Relaxed point defects in BaScCuS3 (Cmcm)

Each is one defect in a periodic cell, named by the atoms that it adds and removes. Nearby atoms may have rearranged, and its site needn't be the most stable one. Unless it was free, the lattice is the bulk crystal's, which may come from another functional.

One S vacancy (Ba10Cu10S29Sc10, charge +2), loosely relaxed in r2SCAN:
59
Lattice="0 0 9.806 -9.7337 -6.7237 0 9.7337 -6.7237 0" pbc="T T T"
Sc -5.919 -6.742 0
Sc 5.921 -6.74 -0.001
S -3.857 -8.414 0.511
S 3.862 -8.413 0.51
S -1.94 -1.715 0.513
S 1.945 -1.716 0.514
S 0.002 -12.623 2.443
Cu -7.788 -7.198 2.447
Cu 7.789 -7.197 2.447
S 1.955 -5.952 2.408
S -5.834 -5.918 2.444
S -1.954 -5.948 2.409
S 5.835 -5.918 2.443
Ba 0.003 -3.433 2.427
Ba -2.017 -10.237 2.516
Ba 2.019 -10.234 2.517
Cu -3.905 -7.205 2.453
Cu 3.907 -7.206 2.453
Ba -3.896 -3.437 2.464
Ba 3.895 -3.439 2.465
Cu 0 -6.891 2.806
S 0 -8.499 4.323
S -3.903 -8.445 4.379
S 3.905 -8.447 4.379
S -1.942 -1.726 4.364
S 1.945 -1.725 4.365
Sc -5.851 -6.741 4.897
Sc 5.854 -6.744 4.897
Sc 0.002 -0.032 4.883
Sc -2.001 -6.752 4.954
Sc 2.005 -6.752 4.951
S -1.956 -11.766 5.405
S 1.961 -11.765 5.405
S 0.003 -5.091 5.411
S -3.877 -5.04 5.422
S 3.883 -5.042 5.419
Ba 0.009 -10.083 7.172
Ba -3.884 -9.988 7.311
Ba 3.876 -9.99 7.311
Cu -3.891 -6.253 7.35
Cu 3.893 -6.252 7.349
Ba -1.917 -3.255 7.306
Ba 1.926 -3.253 7.302
S 0.001 -0.805 7.348
S -1.942 -7.572 7.424
S 1.948 -7.576 7.423
S -5.849 -7.537 7.359
S 5.85 -7.537 7.358
Cu 0.006 -6.305 7.356
Cu -7.784 -6.246 7.36
Cu 7.784 -6.246 7.36
S -3.978 -4.94 9.245
S 3.981 -4.938 9.243
S -1.913 -11.693 9.275
S 1.915 -11.695 9.277
S 0.002 -5.147 9.328
Sc -2.202 -6.522 9.749
Sc 2.207 -6.52 9.745
Sc 0.002 -13.434 9.794

One Ba vacancy (Ba9Cu10S30Sc10, charge -2), loosely relaxed in r2SCAN:
59
Lattice="0 0 9.806 -9.7337 -6.7237 0 9.7337 -6.7237 0" pbc="T T T"
Sc -5.853 -6.721 0.009
Sc -1.921 -6.733 0.008
Sc 1.923 -6.732 0.009
Sc 5.851 -6.721 0.007
Sc 0 -0.001 0.019
S 0.003 -8.487 0.502
S -3.936 -8.439 0.523
S 3.939 -8.44 0.52
S -1.945 -1.623 0.498
S 1.945 -1.624 0.498
S 0.001 -12.552 2.447
Ba -1.998 -10.149 2.444
Ba 2.011 -10.146 2.446
Cu 0.003 -7.283 2.449
Cu -3.884 -7.185 2.449
Cu 3.885 -7.189 2.448
Cu -7.804 -7.145 2.448
Cu 7.805 -7.143 2.448
S -1.894 -5.973 2.448
S 1.898 -5.971 2.448
S -5.8 -5.842 2.446
S 5.799 -5.843 2.446
Ba 3.603 -3.453 2.444
Ba -3.614 -3.444 2.449
S 0.001 -8.488 4.392
S -3.935 -8.441 4.372
S 3.935 -8.441 4.375
S -1.943 -1.622 4.394
S 1.946 -1.625 4.394
Sc -5.852 -6.721 4.885
Sc -1.919 -6.733 4.887
Sc 1.924 -6.733 4.886
Sc 5.851 -6.724 4.884
Sc 0.002 -0.004 4.874
S -1.958 -11.713 5.432
S 1.961 -11.71 5.433
S 0.005 -5.065 5.445
S -3.854 -5.018 5.431
S 3.857 -5.017 5.43
Ba -3.914 -10.013 7.35
Ba 0.001 -10.028 7.349
Ba 3.915 -10.01 7.346
S -5.834 -7.533 7.349
Ba -1.908 -3.274 7.345
Ba 1.912 -3.273 7.349
S -1.959 -7.603 7.35
S 1.961 -7.601 7.35
S 5.835 -7.536 7.35
Cu -7.78 -6.25 7.351
Cu -3.865 -6.272 7.353
Cu 0 -6.307 7.351
Cu 3.868 -6.271 7.352
Cu 7.78 -6.252 7.352
S 0.001 -0.802 7.35
S -1.96 -11.708 9.267
S 1.96 -11.707 9.267
S -0.001 -5.063 9.253
S -3.856 -5.015 9.272
S 3.856 -5.013 9.269

One Sc vacancy (Ba10Cu10S30Sc9, charge -3), relaxed in r2SCAN:
59
Lattice="0 0 9.806 -9.7337 -6.7237 0 9.7337 -6.7237 0" pbc="T T T"
S -3.828 -8.418 0.545
S 0.002 -8.435 0.541
S 3.83 -8.415 0.544
S -2.187 -1.806 0.554
S 2.189 -1.81 0.551
Ba -0.001 -3.248 2.249
Ba -1.923 -10.278 2.398
Ba 1.922 -10.279 2.395
Cu -7.76 -7.188 2.402
Cu 7.757 -7.184 2.41
S -0.001 -12.696 2.471
Cu -3.823 -7.155 2.452
Cu 0 -7.194 2.458
Cu 3.823 -7.153 2.452
S -5.807 -5.906 2.466
S 5.805 -5.903 2.466
S -1.905 -5.843 2.455
S 1.904 -5.841 2.454
Ba -3.932 -3.433 2.459
Ba 3.928 -3.431 2.465
S -3.86 -8.426 4.362
S 0 -8.447 4.366
S 3.859 -8.426 4.361
S -1.985 -1.719 4.37
S 1.982 -1.716 4.369
Sc -5.85 -6.723 4.9
Sc -1.92 -6.724 4.902
Sc 1.92 -6.726 4.902
Sc 5.85 -6.726 4.899
Sc 0 -0.001 4.899
S -1.981 -11.731 5.422
S 1.985 -11.729 5.426
S -3.858 -5.023 5.441
S 0.001 -5.005 5.435
S 3.861 -5.023 5.441
Ba -3.918 -10.018 7.334
Ba 3.931 -10.016 7.341
S -1.904 -7.607 7.348
S 1.907 -7.606 7.348
S -5.804 -7.547 7.333
S 5.809 -7.544 7.332
Cu 0 -6.254 7.347
S 0.002 -0.757 7.325
Cu -7.757 -6.268 7.381
Cu -3.822 -6.294 7.351
Cu 3.825 -6.294 7.352
Cu 7.765 -6.261 7.382
Ba -1.911 -3.173 7.404
Ba 1.911 -3.174 7.4
Ba -0.002 -10.202 7.548
S -2.187 -11.644 9.241
S 2.187 -11.648 9.24
S -3.83 -5.033 9.258
S -0.001 -5.016 9.264
S 3.83 -5.029 9.256
Sc -5.875 -6.727 9.803
Sc -1.959 -6.726 9.804
Sc 1.96 -6.722 9.805
Sc 5.877 -6.722 9.802

One Sc vacancy (Ba10Cu10S30Sc9, charge -2, atomic moments summing to 0.8 μB), relaxed in r2SCAN:
59
Lattice="0 0 9.806 -9.7337 -6.7237 0 9.7337 -6.7237 0" pbc="T T T"
Sc -5.867 -6.719 0.004
S -3.837 -8.423 0.549
S 0.004 -8.431 0.538
S 3.838 -8.411 0.539
S -2.176 -1.81 0.541
S 2.168 -1.798 0.57
Ba -0.001 -3.29 2.269
Ba -1.915 -10.25 2.394
Ba 1.923 -10.241 2.408
Cu -7.798 -7.196 2.415
Cu 3.839 -7.151 2.45
Cu 7.808 -7.183 2.358
S 5.827 -5.909 2.449
S 0.007 -12.69 2.46
Cu -3.842 -7.153 2.453
Cu -0.001 -7.193 2.458
S -5.826 -5.911 2.479
S -1.914 -5.854 2.455
S 1.913 -5.852 2.453
Ba -3.928 -3.438 2.452
Ba 3.923 -3.444 2.467
S -1.973 -1.703 4.345
S -3.865 -8.427 4.364
S 0.001 -8.446 4.37
S 3.865 -8.426 4.359
S 1.973 -1.718 4.381
Sc -5.841 -6.724 4.912
Sc -1.921 -6.726 4.902
Sc 1.922 -6.725 4.9
Sc 5.842 -6.726 4.887
Sc 0.001 0 4.898
S -1.972 -11.729 5.41
S -3.864 -5.027 5.44
S 0.001 -5.004 5.433
S 3.867 -5.024 5.435
S 1.975 -11.746 5.454
Ba -3.927 -10.007 7.332
Ba 3.933 -10.012 7.346
S -1.911 -7.598 7.349
S 1.914 -7.595 7.347
S -5.826 -7.539 7.349
S 5.826 -7.538 7.319
Cu 0.001 -6.256 7.346
Cu 3.843 -6.296 7.35
S -0.007 -0.761 7.335
Cu -7.809 -6.266 7.441
Cu -3.838 -6.298 7.353
Cu 7.797 -6.253 7.372
Ba -1.931 -3.208 7.391
Ba 1.927 -3.2 7.402
Ba 0.003 -10.159 7.529
S -2.165 -11.655 9.223
S 2.177 -11.64 9.258
S -3.837 -5.039 9.262
S -0.002 -5.017 9.262
S 3.838 -5.027 9.253
Sc -1.957 -6.727 9.805
Sc 1.958 -6.722 9.804
Sc 5.869 -6.731 9.794

One interstitial S atom (Ba10Cu10S31Sc10, charge -2), loosely relaxed in r2SCAN:
61
Lattice="0 0 9.806 -9.7337 -6.7237 0 9.7337 -6.7237 0" pbc="T T T"
Sc 0.019 -13.325 0.027
Sc -5.868 -6.605 0.031
Sc 1.961 -6.464 0.05
S 1.974 -4.042 0.373
S -0.052 -8.445 0.52
S 3.942 -8.446 0.52
S -4.026 -8.443 0.554
S -7.795 -8.003 0.596
S -1.819 -1.72 0.552
Ba -1.998 -10.138 2.417
Ba 1.942 -10.059 2.402
Ba -3.848 -3.415 2.423
S -0.023 -12.482 2.507
Cu -0.085 -7.256 2.463
Cu 3.975 -7.257 2.463
Cu -3.973 -7.156 2.454
Cu 7.867 -7.156 2.452
S -1.984 -5.936 2.461
S 5.874 -5.939 2.458
S -5.822 -5.761 2.508
Ba 0.029 -3.526 2.48
Ba 3.866 -3.521 2.514
Cu -7.79 -6.987 2.578
S 1.945 -6.132 2.608
S -0.056 -8.503 4.411
S 3.945 -8.507 4.41
S -3.938 -8.414 4.374
S -1.898 -1.693 4.367
S 1.944 -1.67 4.373
Sc 0.009 -13.417 4.923
Sc -1.972 -6.762 4.902
Sc 5.865 -6.765 4.898
Sc -5.855 -6.689 4.928
Sc 1.947 -6.827 4.974
S -1.963 -11.749 5.438
S 1.946 -11.703 5.446
S 0.004 -5.073 5.415
S 3.897 -5.076 5.413
S -3.88 -5.022 5.436
Ba -3.922 -10.034 7.305
S 5.923 -7.659 7.309
S -2.027 -7.646 7.312
Cu -0.063 -6.397 7.267
Cu 3.965 -6.403 7.262
Ba -1.931 -3.313 7.306
Ba 1.954 -3.319 7.324
Ba -0.014 -9.993 7.376
Ba 3.912 -9.996 7.377
S 1.949 -7.555 7.432
S -5.863 -7.538 7.371
Cu -3.908 -6.266 7.359
Cu 7.799 -6.275 7.358
Cu -7.787 -6.236 7.362
S 0.023 -0.816 7.369
S -0.396 -5.177 9.123
S 4.307 -5.179 9.109
S 1.946 -11.596 9.232
S -1.921 -11.707 9.253
S -3.922 -4.985 9.262
Sc -2.039 -6.821 9.797
Sc 5.931 -6.824 9.79

One interstitial Ba atom (Ba11Cu10S30Sc10, charge +2), loosely relaxed in r2SCAN:
61
Lattice="0 0 9.806 -9.7337 -6.7237 0 9.7337 -6.7237 0" pbc="T T T"
Sc -0.013 -13.326 0.057
Sc 1.948 -6.943 0.093
Sc -2.05 -6.836 0.063
Sc 5.943 -6.836 0.067
Sc -5.826 -6.603 0.053
S -4.013 -8.46 0.576
S -0.034 -8.5 0.587
S 3.929 -8.499 0.592
S -1.824 -1.735 0.584
S 1.953 -1.36 0.944
S -0.114 -12.422 2.501
Ba -2.025 -10.118 2.5
Ba 1.945 -10.102 2.507
Cu -3.967 -7.21 2.501
Cu 0.001 -7.212 2.503
Cu 3.894 -7.212 2.511
Cu 7.862 -7.213 2.517
Cu -7.787 -6.543 2.492
S -1.991 -5.99 2.506
S 5.886 -5.99 2.509
S 1.948 -5.92 2.507
S -5.727 -5.698 2.499
Ba -0.106 -3.522 2.513
Ba 4.001 -3.524 2.508
Ba -3.817 -3.396 2.506
S 1.94 -1.361 4.045
S -4.013 -8.46 4.427
S -0.036 -8.497 4.418
S 3.927 -8.5 4.422
S -1.83 -1.739 4.436
Sc -0.014 -13.33 4.948
Sc 1.948 -6.939 4.918
Sc -2.046 -6.836 4.943
Sc 5.94 -6.839 4.948
Sc -5.83 -6.604 4.943
S -0.123 -5.196 5.397
S 4.023 -5.205 5.407
S -1.954 -11.782 5.525
S 1.946 -11.712 5.53
S -3.887 -5.057 5.52
Ba 1.96 -3.26 5.907
Ba -3.89 -10.065 7.411
Ba 0.002 -10.012 7.402
Ba 3.891 -10.012 7.404
S -5.922 -7.689 7.403
S -1.962 -7.604 7.404
S 5.86 -7.611 7.411
S 1.947 -7.548 7.409
Cu -3.948 -6.38 7.404
Cu 7.842 -6.38 7.411
Cu -7.787 -6.335 7.405
Cu 0.006 -6.254 7.409
Cu 3.896 -6.265 7.423
Ba -1.95 -3.343 7.406
S 0.083 -0.966 7.407
Ba 1.939 -3.274 8.892
S -1.952 -11.779 9.291
S 1.946 -11.709 9.281
S -3.889 -5.055 9.286
S -0.134 -5.2 9.417
S 4.022 -5.194 9.423

One interstitial Cu atom (Ba10Cu11S30Sc10, charge +1), loosely relaxed in r2SCAN:
61
Lattice="0 0 9.806 -9.7337 -6.7237 0 9.7337 -6.7237 0" pbc="T T T"
Sc -5.803 -6.751 0.006
Sc -1.958 -6.743 0.013
Sc 5.854 -6.743 0.012
Sc -0.038 -0.027 0.007
Cu 1.945 -4.115 0.361
S -3.87 -8.452 0.538
S 0.005 -8.449 0.529
S 3.89 -8.45 0.529
S -1.967 -1.728 0.537
S 1.948 -1.822 0.563
Cu -7.785 -7.201 2.441
Cu 0.044 -7.143 2.424
Cu 3.852 -7.141 2.422
S -1.941 -5.899 2.445
S 5.837 -5.899 2.445
S 1.947 -5.789 2.354
S -0.005 -12.657 2.454
Ba -1.916 -10.183 2.453
Ba 1.935 -10.208 2.462
Cu -3.868 -7.198 2.458
Cu 7.764 -7.199 2.458
S -5.834 -5.932 2.454
Ba -3.907 -3.459 2.453
Ba -0.107 -3.388 2.646
Ba 3.997 -3.39 2.646
S 0.018 -8.404 4.342
S 3.874 -8.406 4.338
S -3.856 -8.405 4.414
S -1.986 -1.68 4.416
S 1.945 -1.665 4.384
Sc -0.024 -13.412 4.926
Sc -5.817 -6.69 4.925
Sc -1.94 -6.723 4.9
Sc 1.946 -6.728 4.855
Sc 5.832 -6.723 4.901
S -1.951 -11.724 5.432
S 1.948 -11.736 5.426
S -3.888 -5 5.431
S -0.007 -5.029 5.429
S 3.9 -5.029 5.43
Ba 1.946 -3.24 7.145
S 1.946 -7.569 7.302
Ba -3.876 -9.997 7.384
Ba 0.005 -10.018 7.362
Ba 3.885 -10.017 7.363
S -5.833 -7.546 7.362
S -1.936 -7.532 7.363
S 5.827 -7.532 7.362
Cu -7.787 -6.259 7.352
Cu 0.022 -6.266 7.356
Cu 3.87 -6.267 7.355
Cu 7.786 -6.251 7.353
Cu -3.893 -6.249 7.354
Ba -1.956 -3.271 7.385
S -0.007 -0.823 7.362
S -1.946 -11.764 9.298
S 1.946 -11.811 9.31
S -3.895 -5.04 9.299
S 0.018 -4.996 9.265
S 3.87 -4.996 9.263
Sc 1.946 -6.861 9.755

One interstitial Sc atom (Ba10Cu10S30Sc11, charge +3), relaxed in r2SCAN:
61
Lattice="0 0 9.806 -9.7337 -6.7237 0 9.7337 -6.7237 0" pbc="T T T"
Sc 1.887 -6.789 0.019
Sc 5.898 -6.788 0.018
Sc -1.847 -6.656 0.002
Sc 9.632 -6.657 0.003
Sc -5.843 -6.315 0.118
S -0.018 -8.43 0.525
S 3.892 -8.409 0.509
S -1.93 -1.707 0.526
S -3.926 -8.397 0.658
S 1.971 -1.675 0.656
Cu 3.893 -7.199 2.446
S 1.939 -5.923 2.444
S 5.847 -5.924 2.445
S 0.01 -12.637 2.462
Ba -1.933 -10.205 2.458
Ba 1.932 -10.137 2.492
Cu -0.008 -7.201 2.46
Cu 7.796 -7.201 2.46
Cu -7.756 -7.108 2.541
Cu -3.927 -7.108 2.542
S -1.959 -5.916 2.464
Ba -0.011 -3.482 2.458
Ba -3.885 -3.413 2.493
S -5.841 -5.838 2.557
Ba 3.889 -3.564 2.867
S -0.029 -8.461 4.382
S 3.892 -8.453 4.376
S -3.909 -8.418 4.4
S -1.921 -1.735 4.382
S 1.957 -1.693 4.4
Sc 1.913 -6.811 4.872
Sc 5.872 -6.81 4.873
Sc -1.97 -6.748 4.93
Sc 0.022 -0.022 4.93
Sc -5.843 -6.701 4.972
S -1.882 -11.815 5.384
S -0.067 -5.09 5.381
S 1.976 -11.789 5.509
S -3.924 -5.067 5.509
S 3.891 -5.105 5.45
Ba -3.736 -10.148 6.997
Ba 1.784 -3.425 7.002
Ba 3.889 -9.938 7.329
Cu -0.068 -6.288 7.349
Cu 7.848 -6.286 7.35
Ba 0.024 -9.98 7.351
S -1.987 -7.574 7.404
S 1.924 -7.525 7.36
S 5.858 -7.527 7.361
Cu -7.764 -6.289 7.438
Cu -3.923 -6.295 7.439
Cu 3.891 -6.34 7.353
Ba -1.974 -3.256 7.351
S 0.035 -0.847 7.405
S -5.843 -7.664 7.543
S 3.892 -4.967 9.211
S -1.967 -11.725 9.256
S 1.915 -11.679 9.303
S -3.866 -4.958 9.301
S 0.014 -5.003 9.256
Sc -5.844 -9.288 9.401

One interstitial Sc atom (Ba10Cu10S30Sc11, charge +2, atomic moments summing to 0.7 μB), loosely relaxed in r2SCAN:
61
Lattice="0 0 9.806 -9.7337 -6.7237 0 9.7337 -6.7237 0" pbc="T T T"
Sc -0.065 -13.387 0.008
Sc 1.889 -6.757 0.018
Sc 5.891 -6.756 0.017
Sc -1.887 -6.668 0.006
Sc -5.835 -6.395 0.131
S -0.004 -8.424 0.53
S 3.893 -8.399 0.505
S -1.942 -1.702 0.531
S -3.872 -8.394 0.654
S 1.919 -1.68 0.657
Ba -1.917 -10.204 2.441
Cu 3.893 -7.199 2.445
Ba -0.024 -3.482 2.445
S 0.001 -12.635 2.472
Ba 1.931 -10.151 2.463
Cu -0.005 -7.206 2.463
Cu 7.793 -7.206 2.463
Cu -7.77 -7.106 2.543
Cu -3.916 -7.107 2.544
S -1.951 -5.916 2.473
S 1.937 -5.923 2.454
S 5.848 -5.924 2.455
Ba -3.887 -3.428 2.463
S -5.843 -5.847 2.581
Ba 3.882 -3.558 2.832
S -0.025 -8.47 4.384
S 3.891 -8.458 4.372
S -3.901 -8.432 4.403
S -1.926 -1.746 4.384
S 1.949 -1.707 4.404
Sc -1.973 -6.753 4.932
Sc 1.912 -6.818 4.873
Sc 5.872 -6.818 4.876
Sc 0.023 -0.027 4.932
Sc -5.844 -6.703 4.975
S -1.886 -11.812 5.381
S -0.064 -5.085 5.379
S 3.893 -5.102 5.432
S 1.967 -11.779 5.505
S -3.916 -5.062 5.507
Ba -3.745 -10.133 7.009
Ba 1.795 -3.414 7.011
Ba 0.028 -9.987 7.378
Ba 3.899 -9.964 7.367
S -1.972 -7.585 7.398
S 1.929 -7.515 7.363
S 5.856 -7.517 7.365
Cu -7.784 -6.287 7.437
Cu -3.907 -6.304 7.434
Cu -0.072 -6.284 7.35
Cu 3.893 -6.321 7.357
Cu 7.855 -6.283 7.352
Ba -1.988 -3.263 7.377
S 0.024 -0.855 7.401
S -5.846 -7.661 7.483
S 3.894 -4.952 9.24
S -1.961 -11.722 9.257
S 1.898 -11.678 9.292
S -3.844 -4.957 9.285
S 0.009 -4.998 9.255
Sc -5.844 -9.219 9.393

S in place of one Ba atom (Ba9Cu10S31Sc10, charge -2), loosely relaxed in r2SCAN:
60
Lattice="0 0 9.806 -9.7337 -6.7237 0 9.7337 -6.7237 0" pbc="T T T"
Sc 1.941 -6.864 0.039
Sc -1.933 -6.823 0.018
Sc -5.784 -6.705 0.029
Sc -9.617 -6.646 0.067
S -1.101 -3.11 0.338
S 0.022 -8.582 0.537
S -3.94 -8.492 0.536
S 3.985 -8.476 0.543
S 2.035 -1.554 0.551
S 7.737 -7.971 0.652
Ba -3.497 -3.48 2.386
S 0.04 -12.508 2.517
Ba 2.061 -10.156 2.513
Ba -1.997 -10.146 2.478
Cu 0.021 -7.325 2.457
Cu -3.896 -7.228 2.458
Cu 3.911 -7.216 2.46
Cu -7.79 -7.116 2.516
S -1.894 -6.069 2.454
S 1.911 -6.028 2.452
S -5.755 -5.844 2.477
S 5.769 -5.805 2.499
Ba 3.585 -3.448 2.493
Cu 7.791 -7.002 2.658
S -3.963 -8.482 4.39
S 0.014 -8.523 4.416
S 3.979 -8.451 4.399
S 1.934 -1.62 4.444
S -1.956 -1.61 4.471
Sc 0.013 -13.427 4.935
Sc -1.929 -6.795 4.885
Sc 1.94 -6.767 4.897
Sc -5.847 -6.732 4.909
Sc 5.831 -6.697 4.938
S -3.854 -5.06 5.427
S 0.009 -5.103 5.448
S -1.97 -11.687 5.474
S 1.983 -11.691 5.47
S 3.817 -5.01 5.48
Ba -1.935 -3.326 7.229
S -1.975 -7.659 7.345
S 1.984 -7.667 7.348
Cu 0.006 -6.424 7.272
Cu -3.883 -6.334 7.346
Ba -3.95 -10.007 7.353
Ba -0.003 -10.038 7.378
Ba 3.967 -10.028 7.358
S -5.867 -7.559 7.37
S 5.847 -7.525 7.404
Cu 3.85 -6.299 7.369
Cu -7.78 -6.232 7.374
Cu 7.767 -6.218 7.407
S -0.015 -0.761 7.414
Ba 1.865 -3.265 7.473
S 0.057 -5.302 9.222
S -3.842 -5.059 9.242
S -1.986 -11.652 9.306
S 2 -11.666 9.285
S 3.79 -4.996 9.274
Sc 5.703 -6.581 9.803

S in place of one Ba atom (Ba9Cu10S31Sc10, charge -4), loosely relaxed in r2SCAN:
60
Lattice="0 0 9.806 -9.7337 -6.7237 0 9.7337 -6.7237 0" pbc="T T T"
Sc -0.001 -13.335 0.02
Sc -5.802 -6.671 0.016
Sc 5.806 -6.666 0.012
S -1.964 -1.445 0.419
S 1.961 -1.445 0.417
S 0.002 -8.595 0.469
S -4.01 -8.483 0.47
S 4.017 -8.481 0.472
S 0 -12.439 2.447
Ba -2.111 -10.109 2.444
Ba 2.112 -10.108 2.445
Cu 0.002 -7.428 2.448
Cu -4.059 -7.331 2.448
Cu 4.061 -7.329 2.448
Cu -7.823 -7.06 2.449
Cu 7.821 -7.06 2.45
S -1.958 -6.318 2.448
S 1.96 -6.316 2.444
S -5.74 -5.782 2.447
S 5.744 -5.784 2.446
Ba -2.968 -3.528 2.448
Ba 2.969 -3.521 2.442
S 0 -3.436 2.444
S 0 -8.597 4.424
S -4.014 -8.484 4.422
S 4.015 -8.483 4.422
S -1.958 -1.449 4.477
S 1.965 -1.447 4.476
Sc 0.002 -13.335 4.875
Sc -1.91 -6.83 4.909
Sc 1.912 -6.829 4.904
Sc -5.803 -6.668 4.88
Sc 5.806 -6.671 4.878
S -1.999 -11.625 5.445
S -3.761 -5.019 5.442
S 3.765 -5.016 5.444
S 2.007 -11.62 5.45
S 0.002 -5.137 5.453
Ba -0.014 -10.057 7.348
Ba -3.977 -10.015 7.347
Ba 4.007 -10.014 7.35
S 1.956 -7.687 7.347
S -5.822 -7.49 7.349
S 5.824 -7.489 7.349
Ba 1.904 -3.242 7.345
S 0.001 -0.706 7.35
S -1.953 -7.684 7.352
Cu 0.001 -6.362 7.352
Cu -3.805 -6.298 7.351
Cu 3.805 -6.299 7.353
Cu -7.745 -6.195 7.353
Cu 7.746 -6.195 7.351
Ba -1.912 -3.244 7.351
S 0.003 -5.135 9.248
S -2.003 -11.621 9.253
S 2.002 -11.619 9.252
S -3.764 -5.016 9.257
S 3.762 -5.015 9.257
Sc -1.911 -6.828 9.794
Sc 1.911 -6.83 9.79

S in place of one Ba atom (Ba9Cu10S31Sc10, charge -3, atomic moments summing to 0.6 μB), loosely relaxed in r2SCAN:
60
Lattice="0 0 9.806 -9.7337 -6.7237 0 9.7337 -6.7237 0" pbc="T T T"
Sc 0 -13.349 0.015
Sc -5.81 -6.678 0.014
Sc 5.812 -6.676 0.011
S -1.957 -1.487 0.449
S 1.958 -1.488 0.444
S 0.002 -8.579 0.466
S -3.983 -8.473 0.487
S 3.985 -8.469 0.489
S 0 -12.489 2.447
Ba -2.071 -10.138 2.445
Ba 2.074 -10.138 2.447
Cu 0.002 -7.433 2.449
Cu -3.98 -7.281 2.447
Cu 3.984 -7.283 2.449
Cu -7.797 -7.087 2.446
S -1.911 -6.207 2.449
S 1.915 -6.207 2.445
S -5.74 -5.807 2.448
S 5.742 -5.807 2.447
Ba -3.188 -3.513 2.449
S 0 -3.533 2.436
Ba 3.186 -3.513 2.441
Cu 7.797 -7.087 2.451
S 0.001 -8.581 4.428
S -3.983 -8.471 4.404
S 3.986 -8.473 4.407
S -1.956 -1.49 4.449
S 1.961 -1.488 4.445
Sc 0.002 -13.35 4.879
Sc -1.911 -6.808 4.908
Sc 1.913 -6.807 4.905
Sc -5.81 -6.677 4.882
Sc 5.812 -6.679 4.88
S -1.989 -11.639 5.442
S 1.995 -11.637 5.445
S -3.783 -5.011 5.438
S 3.788 -5.01 5.439
S 0.003 -5.131 5.454
Ba -3.954 -10.002 7.348
Ba -0.008 -10.035 7.348
Ba 3.974 -10.002 7.35
S 1.962 -7.659 7.349
Ba -1.899 -3.257 7.349
Ba 1.895 -3.256 7.349
S 0.002 -0.737 7.35
S -1.96 -7.656 7.351
S -5.83 -7.492 7.351
S 5.831 -7.491 7.35
Cu 0.001 -6.351 7.351
Cu -3.82 -6.282 7.352
Cu 3.82 -6.283 7.353
Cu -7.761 -6.204 7.352
Cu 7.763 -6.206 7.35
S 0.002 -5.13 9.243
S -1.992 -11.638 9.255
S 1.992 -11.635 9.256
S -3.786 -5.009 9.262
S 3.784 -5.008 9.262
Sc -1.91 -6.805 9.794
Sc 1.911 -6.807 9.792

S in place of one Cu atom (Ba10Cu9S31Sc10, charge +3), loosely relaxed in r2SCAN:
60
Lattice="0 0 9.806 -9.7337 -6.7237 0 9.7337 -6.7237 0" pbc="T T T"
Sc 0.002 -0.012 0.005
S -3.901 -8.447 0.484
S 3.912 -8.447 0.484
S -1.932 -1.725 0.526
S 1.936 -1.727 0.528
S 0.018 -8.27 0.811
Ba -2.029 -10.274 2.444
Cu -4.012 -7.285 2.45
S 0.016 -6.979 2.443
S 2.191 -5.984 2.445
S 5.846 -5.934 2.448
Ba -3.9 -3.406 2.45
Ba -0.009 -3.442 2.45
S 0 -12.631 2.45
Ba 2.024 -10.278 2.456
Cu 4.014 -7.285 2.451
Cu -7.798 -7.2 2.45
Cu 7.796 -7.2 2.451
S -2.19 -5.98 2.454
S -5.846 -5.938 2.451
Ba 3.917 -3.402 2.45
S -0.003 -8.263 4.081
S -3.906 -8.446 4.417
S 3.906 -8.447 4.415
S -1.934 -1.727 4.373
S 1.933 -1.727 4.374
Sc -5.906 -6.751 4.906
Sc 5.909 -6.752 4.904
Sc -0.002 -0.012 4.896
Sc -2.146 -6.633 4.992
Sc 2.144 -6.631 4.997
S -1.924 -11.721 5.421
S 1.926 -11.723 5.422
S 0.005 -5.087 5.37
S -3.938 -4.996 5.442
S 3.941 -4.996 5.439
Ba 0.004 -10.125 7.352
Ba -3.9 -10 7.353
Ba 3.898 -10.001 7.351
S -1.923 -7.575 7.354
S 1.926 -7.576 7.35
S -5.853 -7.533 7.354
S 5.854 -7.532 7.351
Cu -7.779 -6.252 7.355
Cu -3.888 -6.252 7.354
Cu 3.89 -6.251 7.353
Cu 7.779 -6.251 7.353
Cu 0.001 -6.248 7.354
Ba -1.918 -3.252 7.352
Ba 1.925 -3.253 7.354
S 0.001 -0.8 7.354
S -1.923 -11.721 9.283
S 1.927 -11.724 9.287
S 0.002 -5.09 9.339
S -3.938 -4.996 9.266
S 3.941 -4.995 9.266
Sc -2.141 -6.63 9.714
Sc 2.153 -6.637 9.705
Sc -5.905 -6.752 9.801
Sc 5.91 -6.75 9.8
